Relaxed structures from a DFT study of BF3 adsorbed on 4H-SiC(0001), with one OH on each top Si atom

They can include metastable forms and reference structures, such as a clean host or a free molecule. Learned potentials proposed many of the starting structures, and made any amorphous part.

A slab (BC48F3H24O12Si48), relaxed in r2SCAN+rVV10 with the first 36 atoms held:
136
Lattice="10.6518 0 0 -5.3259 9.2248 0 0 0 28" pbc="T T F"
H 0 0 5
H 5.326 0 5
H 2.663 1.538 5
H 7.989 1.538 5
H 0 3.075 5
H 5.326 3.075 5
H -2.663 4.613 5
H 2.663 4.613 5
H 0 6.15 5
H 5.326 6.15 5
H -2.663 7.688 5
H 2.663 7.688 5
C 0 0 6.098
C 5.326 0 6.098
C 2.663 1.537 6.098
C 7.989 1.537 6.098
C 0 3.075 6.098
C 5.326 3.075 6.098
C -2.663 4.612 6.098
C 2.663 4.612 6.098
C 0 6.15 6.098
C 5.326 6.15 6.098
C -2.663 7.687 6.098
C 2.663 7.687 6.098
Si 3.551 0 6.729
Si 8.877 0 6.729
Si 0.888 1.537 6.729
Si 6.213 1.537 6.729
Si -1.775 3.075 6.729
Si 3.551 3.075 6.729
Si 0.888 4.612 6.729
Si 6.213 4.612 6.729
Si -1.775 6.15 6.729
Si 3.551 6.15 6.729
Si -4.438 7.687 6.729
Si 0.888 7.687 6.729
C 3.551 0 8.618
C 8.877 0.001 8.615
C 0.888 1.538 8.616
C 6.212 1.534 8.618
C -1.775 3.076 8.616
C 3.55 3.076 8.615
C 0.886 4.614 8.619
C 6.215 4.61 8.616
C -1.775 6.151 8.618
C 3.552 6.15 8.615
C -4.436 7.686 8.618
C 0.887 7.686 8.618
Si 0.001 -0.001 9.243
Si 2.663 1.54 9.245
Si 7.989 1.538 9.243
Si -0.001 3.075 9.246
Si 5.326 3.072 9.244
Si -2.662 4.614 9.248
Si 2.663 4.614 9.244
Si 5.328 6.147 9.244
Si -2.661 7.688 9.249
Si 2.664 7.688 9.243
Si -0.002 6.151 9.252
Si -0.001 9.22 9.251
C 2.664 1.542 11.128
C 7.989 1.54 11.123
C 0 3.073 11.128
C 5.325 3.069 11.125
C -2.662 4.616 11.132
C 2.663 4.617 11.124
C 5.329 6.144 11.126
C -0.003 6.151 11.141
C -2.66 7.69 11.137
C 2.664 7.69 11.122
C -5.324 9.222 11.126
C -0.002 9.216 11.138
Si 1.777 0.007 11.759
Si 7.104 0.004 11.761
Si 4.44 1.532 11.766
Si 9.764 1.534 11.758
Si 1.775 3.082 11.761
Si 7.1 3.077 11.76
Si -0.886 4.608 11.773
Si 4.438 4.605 11.758
Si -3.55 6.154 11.766
Si 1.777 6.156 11.764
Si -0.891 7.683 11.789
Si 4.438 7.68 11.754
C 7.112 0.012 13.642
C 9.77 1.526 13.649
C 1.781 3.093 13.649
C 7.104 3.084 13.646
C 4.443 4.597 13.644
C 1.784 6.166 13.648
C 4.445 7.671 13.639
C 1.782 0.016 13.652
C 4.445 1.524 13.656
C -0.88 4.6 13.665
C -3.546 6.162 13.663
C -0.89 7.678 13.718
Si 5.327 9.21 14.231
Si 5.356 0.003 14.288
Si 2.678 1.566 14.259
Si 8.001 1.553 14.262
Si 0.016 3.059 14.271
Si 5.339 3.062 14.264
Si -2.654 4.617 14.266
Si 2.678 4.632 14.261
Si 0.027 6.126 14.292
Si 5.328 6.128 14.262
Si -2.672 7.702 14.261
Si 2.68 7.706 14.259
O 2.797 1.629 15.9
O 8.138 1.62 15.902
O 0.146 2.973 15.91
O 5.444 3.018 15.909
O -2.55 4.652 15.898
O 2.792 4.701 15.906
O 0.237 6.074 15.917
O 5.42 6.074 15.904
O 2.825 7.787 15.9
O -5.168 9.108 15.887
O 0.259 9.22 15.908
O -2.884 7.855 15.966
H -3.785 8.306 16.091
H 4.628 2.731 16.346
H 1.993 5.058 16.326
H 4.617 5.737 16.331
H 2.03 8.131 16.337
H 4.714 8.728 16.344
H 7.323 1.887 16.352
H 2.004 1.957 16.351
H -0.676 2.723 16.359
H 7.306 4.926 16.375
H -0.53 5.98 16.507
H -0.477 9.154 16.545
B -2.409 7.713 17.519
F -1.767 6.514 17.66
F -1.561 8.777 17.753
F -3.577 7.804 18.195

A slab (BC48F3H24O12Si48), relaxed in r2SCAN+rVV10 with the first 36 atoms held:
136
Lattice="10.6518 0 0 -5.3259 9.2248 0 0 0 28" pbc="T T F"
H 0 0 5
H 5.326 0 5
H 2.663 1.538 5
H 7.989 1.538 5
H 0 3.075 5
H 5.326 3.075 5
H -2.663 4.613 5
H 2.663 4.613 5
H 0 6.15 5
H 5.326 6.15 5
H -2.663 7.688 5
H 2.663 7.688 5
C 0 0 6.098
C 5.326 0 6.098
C 2.663 1.537 6.098
C 7.989 1.537 6.098
C 0 3.075 6.098
C 5.326 3.075 6.098
C -2.663 4.612 6.098
C 2.663 4.612 6.098
C 0 6.15 6.098
C 5.326 6.15 6.098
C -2.663 7.687 6.098
C 2.663 7.687 6.098
Si 3.551 0 6.729
Si 8.877 0 6.729
Si 0.888 1.537 6.729
Si 6.213 1.537 6.729
Si -1.775 3.075 6.729
Si 3.551 3.075 6.729
Si 0.888 4.612 6.729
Si 6.213 4.612 6.729
Si -1.775 6.15 6.729
Si 3.551 6.15 6.729
Si -4.438 7.687 6.729
Si 0.888 7.687 6.729
C 8.878 0.002 8.616
C 0.888 1.536 8.616
C 6.213 1.536 8.615
C -1.776 3.078 8.618
C 3.551 3.075 8.616
C 0.888 4.612 8.615
C 6.213 4.612 8.618
C -1.776 6.151 8.618
C 3.553 6.151 8.618
C -4.438 7.686 8.618
C 0.889 7.687 8.615
C -1.777 9.223 8.619
Si 2.662 1.537 9.246
Si 7.989 1.54 9.244
Si 0 3.074 9.243
Si 5.326 3.073 9.245
Si 2.664 4.613 9.243
Si 0 6.149 9.243
Si 5.328 6.149 9.249
Si 2.665 7.69 9.244
Si -5.325 9.223 9.248
Si 0 9.223 9.244
Si -2.665 4.617 9.25
Si -2.665 7.686 9.252
C 2.663 1.539 11.128
C 7.988 1.543 11.125
C 0 3.072 11.123
C 5.327 3.07 11.128
C -2.665 4.621 11.138
C 2.665 4.615 11.126
C 0.001 6.147 11.122
C 5.328 6.147 11.137
C -2.666 7.686 11.141
C 2.665 7.693 11.126
C -5.325 9.221 11.132
C 0 9.22 11.124
Si 1.777 0.004 11.773
Si 7.101 0.007 11.759
Si 4.438 1.53 11.761
Si 9.763 1.535 11.76
Si 1.775 3.078 11.758
Si 7.103 3.08 11.766
Si -0.885 4.609 11.76
Si 4.44 4.605 11.759
Si -3.554 6.154 11.789
Si 1.775 6.157 11.754
Si -0.886 7.681 11.764
Si 4.438 7.684 11.766
C 7.106 0.016 13.644
C 4.443 1.519 13.649
C 9.767 1.528 13.645
C 1.78 3.086 13.649
C -0.877 4.6 13.642
C 1.782 6.166 13.639
C -0.879 7.67 13.649
C 1.782 0.012 13.664
C 7.108 3.088 13.656
C 4.445 4.596 13.652
C -3.553 6.159 13.718
C 4.443 7.675 13.663
Si 2.664 4.627 14.231
Si 2.678 1.553 14.271
Si 8.002 1.55 14.264
Si 5.341 3.047 14.259
Si 0.012 3.059 14.262
Si -2.632 4.61 14.288
Si 0.017 6.131 14.259
Si 5.317 6.135 14.261
Si -2.636 7.712 14.292
Si 2.665 7.709 14.262
Si -5.316 9.22 14.266
Si 0.014 9.205 14.262
O 2.808 1.639 15.91
O 8.108 1.595 15.909
O 0.149 2.992 15.902
O 5.46 2.984 15.9
O -2.403 4.618 15.908
O 2.82 4.728 15.887
O 0.161 6.049 15.9
O -2.428 7.764 15.917
O 2.756 7.763 15.904
O 0.129 9.135 15.906
O -5.213 9.185 15.897
O 5.105 5.981 15.966
H 4.204 5.529 16.092
H 7.293 1.885 16.346
H 2.051 5.107 16.345
H -0.634 5.703 16.336
H 1.954 8.101 16.331
H -0.671 8.778 16.326
H 1.986 1.892 16.358
H -0.665 2.721 16.352
H 4.667 2.657 16.352
H 4.645 8.911 16.376
H 7.514 4.687 16.546
H -3.196 7.863 16.505
B 5.58 6.122 17.519
F 6.216 7.324 17.661
F 6.431 5.062 17.753
F 4.411 6.025 18.194

A slab (BC48F3H24O12Si48), relaxed in r2SCAN+rVV10 with the first 36 atoms held:
136
Lattice="10.6518 0 0 -5.3259 9.2248 0 0 0 28" pbc="T T F"
H 0 0 5
H 5.326 0 5
H 2.663 1.538 5
H 7.989 1.538 5
H 0 3.075 5
H 5.326 3.075 5
H -2.663 4.613 5
H 2.663 4.613 5
H 0 6.15 5
H 5.326 6.15 5
H -2.663 7.688 5
H 2.663 7.688 5
C 0 0 6.098
C 5.326 0 6.098
C 2.663 1.537 6.098
C 7.989 1.537 6.098
C 0 3.075 6.098
C 5.326 3.075 6.098
C -2.663 4.612 6.098
C 2.663 4.612 6.098
C 0 6.15 6.098
C 5.326 6.15 6.098
C -2.663 7.687 6.098
C 2.663 7.687 6.098
Si 3.551 0 6.729
Si 8.877 0 6.729
Si 0.888 1.537 6.729
Si 6.213 1.537 6.729
Si -1.775 3.075 6.729
Si 3.551 3.075 6.729
Si 0.888 4.612 6.729
Si 6.213 4.612 6.729
Si -1.775 6.15 6.729
Si 3.551 6.15 6.729
Si -4.438 7.687 6.729
Si 0.888 7.687 6.729
C 3.551 -0.001 8.616
C 8.876 0.003 8.618
C 0.889 1.537 8.615
C 6.213 1.537 8.618
C -1.776 3.076 8.618
C 3.553 3.076 8.618
C 0.889 4.612 8.615
C 6.214 4.611 8.618
C -1.777 6.148 8.619
C 3.552 6.152 8.616
C -4.438 7.686 8.616
C 0.887 7.686 8.615
Si 2.664 1.538 9.243
Si 0.001 3.074 9.243
Si 5.328 3.074 9.249
Si 2.665 4.615 9.244
Si 0 6.148 9.244
Si 5.327 6.149 9.248
Si -2.663 7.687 9.246
Si 2.663 7.69 9.244
Si -5.326 9.224 9.244
Si 0.001 9.222 9.245
Si 7.987 1.542 9.25
Si 7.987 4.611 9.252
C 2.665 1.54 11.126
C 7.987 1.546 11.138
C 0.001 3.072 11.122
C 5.329 3.072 11.137
C 2.666 4.618 11.126
C 7.986 4.611 11.141
C 0 6.145 11.124
C 5.327 6.146 11.132
C -2.663 7.689 11.128
C 2.663 7.693 11.125
C 0.002 9.22 11.128
C 5.327 9.222 11.123
Si 1.775 0.003 11.758
Si 7.103 0.005 11.766
Si -0.885 1.534 11.76
Si 4.44 1.53 11.759
Si 1.776 3.082 11.754
Si 7.098 3.079 11.789
Si -0.885 4.606 11.764
Si 4.439 4.609 11.766
Si -3.549 6.154 11.773
Si 1.775 6.157 11.758
Si -0.888 7.679 11.761
Si 4.437 7.684 11.76
C 1.781 0.011 13.649
C -0.877 1.525 13.642
C 1.782 3.091 13.639
C -0.879 4.596 13.648
C 1.78 6.165 13.644
C -0.882 7.669 13.649
C 4.441 7.678 13.646
C 7.109 0.013 13.656
C 4.445 1.521 13.652
C 7.099 3.084 13.718
C 4.443 4.6 13.663
C -3.543 6.162 13.665
Si 2.664 1.552 14.231
Si 8.02 1.535 14.288
Si 0.017 3.056 14.259
Si 5.317 3.06 14.261
Si -2.636 4.636 14.292
Si 2.665 4.634 14.262
Si 0.015 6.13 14.262
Si 5.336 6.145 14.266
Si -2.647 7.703 14.271
Si 2.676 7.7 14.264
Si -5.314 9.209 14.262
Si 0.015 9.196 14.259
O 8.248 1.543 15.908
O 2.82 1.654 15.887
O 0.162 2.974 15.9
O -2.426 4.688 15.917
O 2.756 4.688 15.904
O 0.129 6.06 15.906
O 5.439 6.11 15.897
O 2.783 7.744 15.909
O -2.517 7.789 15.91
O -5.177 9.142 15.902
O 0.134 9.133 15.9
O 5.106 2.906 15.966
H 4.204 2.454 16.091
H 2.051 2.033 16.344
H -0.633 2.629 16.336
H 1.954 5.024 16.331
H -0.67 5.703 16.326
H 1.967 8.032 16.346
H 4.645 5.837 16.376
H -3.339 8.041 16.358
H -0.659 8.805 16.351
H 4.661 8.87 16.352
H 7.513 1.61 16.546
H 7.458 4.783 16.506
B 5.58 3.048 17.519
F 6.221 4.248 17.659
F 6.429 1.986 17.753
F 4.411 2.956 18.194
